Relaxed structures: amorphous Hf74Ta14Ti12 oxide

A learned potential made each cell by melting and quenching, and DFT then relaxed it at 0 K.

A cell of the glass, with its volume free (Hf24O66Ta4Ti4), relaxed in r2SCAN+rVV10:
98
Lattice="10.5386 0 0 0 10.5386 0 0 0 10.5386" pbc="T T T"
O 10.296 1.68 0.234
O 8.852 8.559 0.204
Ti 5.98 3.718 0.371
Ta 4.812 7.674 0.384
O 1.339 9.211 0.437
O 4.284 9.388 0.384
O 1.771 3.419 0.707
Hf 0.179 7.734 0.715
O 7.709 2.854 0.779
Hf 2.694 5.234 0.807
O 6.803 5.301 0.854
O 6.656 7.877 1.026
O 9.083 6.256 1.199
O 5.168 2.337 1.351
O 8.616 0.464 1.502
O 9.997 3.755 1.644
O 1.55 0.803 1.79
Hf 3.133 2.228 1.761
O 4.242 6.543 1.821
O 1.51 6.649 1.837
Hf 6.875 1.58 2.184
Hf 8.271 4.575 2.237
Hf 7.994 9.082 2.16
Hf 10.301 1.787 2.296
O 6.247 10.183 2.402
O 3.336 4.218 2.545
O 10.075 8.417 2.652
O 6.448 3.795 2.896
O 3.803 0.786 3.15
O 8.591 2.374 3.441
O 1.695 2.451 3.503
O 7.466 7.765 3.635
Ti 4.526 6.643 3.702
Hf 0.959 7.149 3.716
O 0.016 0.477 3.849
O 0.643 5.148 3.945
O 4.761 8.331 3.867
Hf 2.037 0.42 4.1
O 6.126 1.673 4.124
O 8.424 5.225 4.142
O 8.177 10.221 4.074
Hf 5.229 10.311 4.218
Hf 2.367 4.122 4.414
O 2.871 6.285 4.398
O 1.458 8.966 4.533
O 5.885 5.72 4.649
Ti 5.837 3.701 4.67
O 9.819 7.178 4.921
Hf 9.84 9.429 4.957
Hf 7.972 1.487 5.227
O 4.143 3.582 5.247
Ta 7.666 6.832 5.212
O 3.622 10.186 5.424
Hf 10.029 4.899 5.583
O 1.091 3.497 5.909
O 6.407 10.535 5.998
O 1.511 0.811 6.083
O 6.78 3.019 6.112
O 9.394 0.527 6.291
O 9.169 3.137 6.264
O 8.38 8.552 6.32
O 6.129 7.54 6.397
O 8.307 5.596 6.623
O 0.36 8.936 6.829
Hf 2.354 9.559 6.829
Hf 0.217 2.021 7.036
O 0.456 5.801 7.026
O 2.981 7.683 7.244
Ti 6.707 9.256 7.207
O 5.8 5.013 7.48
Hf 7.744 4.036 7.788
O 3.276 5.212 7.778
Hf 4.803 6.777 7.768
O 4.481 1.701 7.99
Hf 4.474 3.631 8.242
Ta 9.518 8.864 8.168
Hf 1.698 6.436 8.309
O 5.182 9.083 8.258
O 7.89 10.092 8.391
O 8.109 7.537 8.563
O 2.583 10.246 8.633
O 8.948 2.526 8.709
O 1.06 2.6 8.735
O 10.216 10.482 9.01
O 0.207 7.717 9.127
O 6.333 3.315 9.154
Hf 4.647 0.295 9.4
O 8.677 5.049 9.41
O 5.879 6.776 9.496
Hf 8.437 0.943 9.908
O 3.32 6.851 9.907
O 1.058 5.436 10
Hf 10.48 3.666 10.106
Hf 1.424 0.455 10.214
O 6.468 0.687 10.222
O 4.222 4.23 10.232
Ta 7.842 6.727 10.273
O 3.265 1.321 10.479

A cell of the glass, with its volume free (Hf24O66Ta4Ti4), relaxed in r2SCAN+rVV10:
98
Lattice="10.5632 0 0 0 10.5632 0 0 0 10.5632" pbc="T T T"
O 3.018 2.001 0.294
O 9.929 8.849 0.267
O 3.371 10.009 0.273
O 5.757 0.628 0.422
O 5.42 3.916 0.435
O 9.824 5.969 0.55
O 2.186 7.34 0.504
O 9.952 3.257 0.566
O 1.083 0.464 0.734
O 4.917 8.001 1.044
Ta 9.846 10.541 1.014
Hf 3.233 3.8 1.125
Hf 5.905 6.18 1.095
Hf 6.434 2.269 1.383
O 1.588 5.038 1.384
O 7.537 7.623 1.376
Hf 6.292 9.426 1.434
O 7.892 0.442 1.554
Hf 3.175 0.669 1.907
O 7.657 3.987 1.878
Ta 9.424 4.551 1.869
O 4.096 5.506 1.865
O 4.539 2.451 2.358
Hf 2.579 6.7 2.45
O 9.917 1.311 2.689
O 9.639 9.432 2.773
O 4.571 10.119 2.844
O 2.159 8.592 3.018
O 2.183 3.088 3.13
O 9.104 6.133 3.139
O 6.449 6.354 3.103
O 7.049 9.257 3.294
O 6.774 1.834 3.358
O 1.91 0.471 3.473
O 10.246 3.962 3.5
Hf 8.253 0.461 3.616
Ti 8.291 7.857 3.733
O 4.033 7.174 3.949
O 1.553 5.809 4.04
Hf 0.583 2.033 4.08
Hf 0.669 9.34 4.158
O 4.404 4.801 4.348
Hf 5.387 2.966 4.355
O 10.088 7.691 4.543
Hf 3.795 9.142 4.5
Ti 10.285 5.776 4.621
Hf 2.574 4.189 4.847
Ta 5.662 6.319 4.773
O 8.917 1.864 5.133
O 6.667 4.396 5.089
O 8.59 9.661 5.095
O 7.521 7.143 5.326
O 0.351 0.389 5.366
O 3.751 2.54 5.4
O 5.449 8.341 5.47
O 2.029 8.688 5.643
O 1.066 3.129 5.831
O 9.197 4.749 5.831
O 4.144 10.49 5.946
O 6.185 2.014 5.985
Hf 7.86 3.187 6.238
O 0.352 6.427 6.444
Hf 9.262 0.126 6.62
Ti 4.535 1.367 6.841
O 2.808 4.757 6.807
O 5.461 6.259 6.819
Ta 6.474 8.172 7.142
Hf 1.22 8.123 7.421
O 7.423 9.805 7.453
Hf 9.392 5.786 7.593
O 10.323 9.401 7.589
O 8.385 1.661 7.716
Hf 1.712 3.335 7.796
O 3.001 1.813 7.979
O 8.135 4.136 8.141
Hf 4.116 5.552 8.133
O 7.919 7.166 8.078
O 5.319 3.921 8.217
O 5.411 0.88 8.33
O 5.116 8.441 8.35
O 2.496 6.868 8.544
O 0.088 4.408 8.605
O 2.36 9.401 8.615
O 0.617 1.818 8.725
O 10.404 7.032 8.917
Hf 7.075 0.444 9.22
Hf 9.434 2.694 9.304
Hf 2.209 0.635 9.509
Ti 6.553 4.139 9.465
O 2.604 4.385 9.55
O 9.159 0.717 9.936
O 4.72 6.29 9.865
Hf 3.646 8.213 9.886
O 7.376 2.518 10.026
Hf 1.153 5.87 10.092
O 7.23 9.181 10.064
O 7.285 5.71 10.171
Hf 8.582 7.545 10.18

A cell of the glass, with its volume free (Hf24O69Ta6Ti3), relaxed in r2SCAN+rVV10:
102
Lattice="11.0055 0 0 0 11.0055 0 0 0 11.0055" pbc="T T T"
Ta 10.204 2.672 0.038
O 5.388 3.075 0.041
O 4.298 9.792 0.339
Ta 4.855 7.68 0.415
Ta 10.659 7.878 0.361
O 2.35 0.425 0.603
O 8.328 3.103 0.658
Hf 6.613 10.351 0.804
O 1.039 9.26 1.039
O 10.381 0.951 1.151
Hf 4.702 4.481 1.333
O 9.268 7.22 1.387
O 3.331 2.906 1.64
O 0.137 3.312 1.643
O 0.77 6.782 1.654
O 3.34 7.863 1.653
O 5.56 6.411 1.77
Hf 2.786 9.865 1.879
O 8.28 9.952 1.874
O 2.911 5.24 1.978
O 5.959 0.635 2.139
O 5.682 8.967 2.29
Ti 7.756 3.474 2.469
O 6.011 3.963 2.719
O 8.722 4.893 2.806
Hf 1.816 3.634 2.916
Hf 10.171 6.261 2.964
Ta 2.272 6.818 2.999
Hf 10.473 1.603 3.118
O 1.524 1.583 3.312
O 3.557 10.96 3.333
O 8.551 2.159 3.38
O 10.409 8.28 3.46
Hf 5.713 7.324 3.571
O 1.939 8.653 3.631
Ta 8.81 9.382 3.56
O 1.076 5.532 3.739
O 7.726 7.646 3.832
Hf 5.56 10.658 3.811
O 10.21 10.768 3.942
O 3.856 6.341 4.114
O 10.988 3.285 4.274
O 3.183 3.367 4.444
O 7.464 10.365 4.604
O 4.964 8.847 4.724
Hf 2.858 1.226 4.867
O 9.912 6.124 4.961
Hf 0.463 9.323 5.104
O 4.812 0.675 5.369
Hf 4.318 4.748 5.526
O 5.956 6.411 5.491
O 9.344 8.858 5.604
O 1.645 10.861 5.561
O 5.793 3.494 5.682
Hf 8.166 6.843 5.761
Hf 10.287 4.23 5.873
O 8.241 4.82 6.081
O 2.171 5.026 6.242
O 0.974 7.898 6.341
O 9.24 2.605 6.606
Hf 5.002 8.145 6.602
O 7.008 8.517 6.698
Hf 8.212 10.258 6.73
O 7.072 0.936 6.876
O 3.326 2.051 6.899
Hf 7.308 3.203 6.928
O 10.072 10.923 7.09
O 0.668 2.927 7.196
Ti 1.491 6.405 7.211
O 3.369 7.195 7.26
Hf 5.033 0.995 7.408
O 10.836 5.447 7.453
O 4.299 4.693 7.618
O 4.582 9.877 7.611
O 8.69 6.992 7.701
Hf 2.426 3.573 7.923
Hf 10.357 1.607 7.973
O 5.915 2.566 8.349
O 5.714 7.099 8.335
O 7.929 4.145 8.729
O 7.992 9.681 8.668
O 2.221 5.572 8.837
Ti 3.986 6.106 8.83
Ta 7.39 7.919 8.864
Hf 9.474 5.581 9.043
O 1.582 10.098 9.207
O 4.172 0.722 9.309
Hf 3.465 9.85 9.36
O 8.999 1.872 9.477
O 0.39 1.613 9.818
O 2.729 3.067 9.787
O 10.891 6.884 9.84
O 3.675 7.864 9.845
Hf 7.091 2.568 10
O 10.53 4.194 10.065
O 8.166 6.718 10.078
O 6.752 0.672 10.416
O 4.675 5.809 10.62
O 6.387 8.537 10.622
O 10.006 9.477 10.57
Hf 0.481 10.78 10.768
Hf 3.66 1.878 10.944

A cell of the glass, with its volume free (Hf24O66Ta4Ti4), relaxed in r2SCAN+rVV10:
98
Lattice="10.7394 0 0 0 10.7394 0 0 0 10.7394" pbc="T T T"
Hf 0.831 6.881 0.094
O 1.945 4.931 0.32
O 9.953 2.244 0.43
O 2.453 10.065 0.42
Ta 1.217 0.652 0.532
O 4.728 6.492 0.548
O 9.941 5.746 0.616
O 2.496 7.402 1.174
O 2.219 2.095 1.344
O 10.594 8.003 1.536
O 5.353 8.947 1.481
O 8.336 0.04 1.624
Hf 3.299 5.485 1.72
Hf 6.253 0.011 1.785
O 4.703 1.147 1.831
O 0.077 0.23 2.012
O 8.78 3.95 2.055
Hf 9.094 1.92 2.266
Hf 8.824 6.061 2.408
O 7.929 7.99 2.355
Hf 9.559 9.323 2.422
O 4.218 3.785 2.541
O 7.066 1.927 2.815
Ta 3.344 1.977 2.894
O 6.898 5.732 3.086
Hf 5.975 7.651 3.076
O 1.962 5.667 3.156
O 4.52 6.215 3.314
O 2.816 0.226 3.64
O 6.548 10.349 3.918
O 2.048 2.828 4.014
O 9.835 6.418 3.996
O 4.112 8.402 4.032
O 9.727 1.694 4.073
Hf 5.513 4.449 4.06
O 4.755 2.12 4.449
Ti 6.474 1.538 4.49
O 9.451 9.158 4.483
Hf 2.873 6.536 4.619
O 1.56 8.226 4.655
Ti 2.956 9.548 4.701
O 6.6 7.947 4.989
O 6.836 3.305 5.19
O 3.833 4.711 5.192
Hf 10.46 7.584 5.498
Hf 7.698 9.525 5.563
Hf 2.441 3.465 5.783
O 6.034 5.65 5.756
O 7.695 0.797 5.87
Hf 9.483 1.792 5.972
O 1.436 5.465 6.077
O 0.528 2.769 6.202
O 3.891 9.975 6.256
O 9.007 3.684 6.384
O 3.594 7.13 6.561
O 2.826 1.645 6.705
O 9.535 6.21 6.723
Hf 5.552 7.364 6.825
O 10.648 0.338 6.899
Hf 7.286 4.549 6.859
O 9.224 8.657 7.04
O 1.049 8.004 7.126
O 6.509 9.141 7.167
Hf 10.647 4.576 7.358
Ta 3.95 0.31 7.834
O 5.764 0.917 7.932
Ta 1.167 1.618 7.883
O 1.802 3.574 7.934
O 6.935 6.292 7.969
Ti 2.32 6.66 7.989
Hf 0.168 9.419 8.201
O 10.015 2.353 8.317
O 6.136 3.808 8.275
O 1.972 10.589 8.267
Hf 8.811 7.052 8.588
O 8.302 0.045 8.695
O 3.573 5.322 8.682
O 9.101 4.943 8.786
O 0.845 5.796 8.776
O 5.058 7.543 8.969
O 3.787 1.897 9.105
Hf 6.597 9.729 9.108
O 4.41 9.85 9.244
O 2.297 7.796 9.426
O 10.342 7.988 9.514
Ti 9.179 1.299 9.595
Hf 5.753 2.253 9.566
Hf 2.799 3.678 9.732
Hf 5.57 5.62 9.657
O 7.659 8.224 9.711
O 1.409 2.048 9.766
O 10.653 0.022 9.861
O 7.768 2.517 9.996
O 6.295 0.452 10.545
O 4.716 3.819 10.504
Hf 8.84 4.164 10.688
O 7.239 5.288 10.726
Hf 3.855 8.355 10.705

A cell of the glass, with its volume free (Hf24O68Ta4Ti5), relaxed in r2SCAN+rVV10:
101
Lattice="10.4292 0 0 0 10.4292 0 0 0 10.4292" pbc="T T T"
Hf 3.076 8.585 0.025
O 1.573 6.835 0.183
O 9.489 7.731 0.183
Ti 5.717 6.213 0.346
O 0.103 3.304 0.424
Ta 10.322 1.235 0.71
O 5.219 1.796 0.824
O 3.855 6.663 0.93
O 1.853 1.073 1.245
O 4.098 10.063 1.15
O 6.834 3.871 1.444
Ta 6.112 10.309 1.443
O 9.124 4.893 1.459
O 7.1 8.642 1.5
Hf 0.278 8.076 1.699
O 9.84 10.044 1.672
O 6.423 6.242 2.014
O 2.316 8.517 2.131
Hf 0.544 4.109 2.343
O 7.19 1.048 2.366
O 9.988 2.046 2.401
O 2.545 4.535 2.508
O 0.752 6.261 2.595
Hf 5.767 2.602 2.774
Hf 2.945 0.052 2.922
Ta 7.77 5.02 2.879
Hf 2.915 6.49 2.908
O 8.658 6.949 3.01
O 3.759 1.886 3.062
O 5.452 9.603 3.24
Hf 6.779 7.847 3.455
Hf 9.576 0.256 3.733
O 4.658 6.961 3.69
O 4.835 4.095 3.782
O 0.071 8.602 3.795
O 1.224 0.311 3.921
O 7.319 3.42 3.894
O 9.589 4.676 3.854
O 1.256 3.18 4.132
O 8.059 9.391 4.199
Ti 3.154 3.302 4.326
O 6.905 5.95 4.426
Hf 10.169 6.64 4.467
O 5.847 1.463 4.624
O 1.873 7.224 4.731
O 3.439 9.767 4.74
O 9.12 1.865 4.94
Ti 5.478 10.123 5.127
O 3.119 5.003 5.182
Hf 5.122 5.71 5.309
Hf 1.534 9.192 5.373
Hf 10.211 3.519 5.522
O 6.244 8.413 5.525
Hf 7.257 2.418 5.829
O 8.743 7.011 5.824
O 3.449 2.179 5.863
O 10.002 9.974 5.902
O 0.504 5.375 5.956
O 7.188 0.308 6.3
O 5.704 3.935 6.318
O 8.403 4.167 6.27
O 3.988 7.2 6.255
Hf 8.242 8.879 6.314
Hf 2.261 6.205 6.662
O 1.884 0.2 6.927
O 4.663 9.99 6.897
O 0.769 2.785 7.126
O 1.14 7.986 7.085
Ti 3.512 0.993 7.263
O 6.165 6.321 7.274
O 8.7 1.907 7.498
Hf -0.001 0.82 7.561
Hf 8.041 5.602 7.628
Hf 5.073 8.052 7.689
O 5.878 1.902 7.767
O 3.571 4.93 7.793
O 6.947 8.953 7.985
Ta 5.131 3.736 8.136
O 8.943 7.369 8.21
Hf 7.384 0.673 8.393
O 1.326 5.678 8.504
O 9.199 9.929 8.503
O 3.639 2.425 8.601
O 6.973 3.981 8.747
O 3.303 7.463 8.742
O 9.446 4.588 8.874
Hf 0.824 3.681 8.955
Hf 0.419 7.585 8.994
O 3.496 10.353 9.2
O 0.822 1.513 9.334
Ti 2.978 5.627 9.749
O 4.849 4.858 9.849
O 5.533 7.872 9.828
Hf 7.71 8.232 9.82
O 7.369 6.165 9.884
O 1.171 9.16 10.102
O 6.835 10.212 10.11
O 8.597 1.759 10.219
O 2.429 3.963 10.2
Hf 3.416 1.475 10.42
Hf 8.304 3.784 10.385

A cell of the glass, with its volume free (Hf24O69Ta6Ti3), relaxed in r2SCAN+rVV10:
102
Lattice="10.8325 0 0 0 10.8325 0 0 0 10.8325" pbc="T T T"
O 2.718 6.07 0.05
Hf 9.212 3.268 0.407
Hf 0.622 5.585 0.363
Hf 6.347 6.597 0.455
O 8.195 7.518 0.465
O 5.168 4.883 0.612
O 10.138 9.643 0.616
Ta 0.181 0.457 0.815
O 1.97 1.39 1.14
O 9.587 5.141 1.096
O 2.329 8.631 1.387
Hf 4.185 9.221 1.392
O 0.105 7.203 1.473
O 7.812 3.123 1.751
Hf 3.623 5.372 1.768
O 4.678 7.182 1.772
O 10.373 2.068 1.959
O 1.57 4.955 2.017
O 3.544 3.455 2.302
O 6.972 6.076 2.296
Hf 1.457 2.983 2.405
Hf 8.958 6.87 2.353
Ta 0.983 8.418 2.746
O 0.846 10.462 2.718
O 3.926 0.057 2.753
O 7.415 0.06 3.059
O 5.349 9.059 3.067
O 7.607 8.184 3.185
Hf 7.903 1.998 3.276
O 9.985 8.543 3.337
O 4.684 5.462 3.537
Ta 5.796 7.261 3.558
O 5.84 2.096 3.652
O 2.495 2.101 3.985
O 9.188 5.702 4.03
O 1.235 6.798 4.012
Hf 5.58 0.034 4.068
O 2.391 8.891 4.082
Hf 2.426 0.073 4.178
Hf 4.358 3.453 4.167
O 0.566 3.567 4.196
Hf 8.561 9.628 4.366
O 8.142 3.308 4.76
O 9.024 0.823 4.878
Hf 0.022 5.308 5.08
O 6.888 6.842 5.065
O 4.592 7.706 5.221
O 6.743 9.517 5.337
O 2.863 4.485 5.354
O 4.084 10.807 5.441
Hf 7.617 5.085 5.566
Hf 2.497 7.503 5.614
O 5.58 4.388 5.691
O 1.447 0.659 5.905
Hf 1.651 2.724 5.887
O 6.451 1.184 6.046
O 9.281 8.718 5.997
O 3.828 2.46 6.087
Hf 8.216 1.936 6.368
O 0.952 6.465 6.486
O 0.048 3.851 6.606
O 9.295 5.935 6.583
Hf 6.171 8.104 6.647
O 1.446 8.905 6.695
Ta 4.138 4.347 7.04
O 3.508 6.331 7.094
Hf 4.776 0.943 7.208
Hf 10.444 7.827 7.227
O 7.909 3.852 7.253
O 6.82 6.231 7.394
O 5.002 9.473 7.681
O 2.403 3.722 7.8
Hf 1.236 10.659 7.929
O 8.683 0.948 8.008
O 0.565 1.729 8.007
O 5.196 2.955 8.001
O 3.092 0.62 8.403
Ta 8.316 5.456 8.388
O 7.261 8.678 8.466
Hf 0.543 3.589 8.617
O 10.455 9.399 8.58
O 6.065 0.668 8.856
O 4.432 5.145 8.915
O 9.377 7.03 8.9
Ta 2.768 6.413 8.964
O 0.952 5.732 9.105
O 2.647 8.168 9.054
O 9.486 4.158 9.27
Ti 5.905 9.645 9.313
Ti 7.844 1.033 9.555
Hf 5.523 3.628 9.895
O 7.088 5.337 9.857
Hf 8.969 8.83 9.965
O 1.25 0.131 10.057
O 7.368 2.715 10.122
Ti 3.06 0.987 10.366
O 3.965 2.516 10.407
O 7.568 10.232 10.408
O 9.564 1.285 10.562
O 5.464 8.338 10.626
O 4.31 10.571 10.726
O 0.611 3.543 10.755
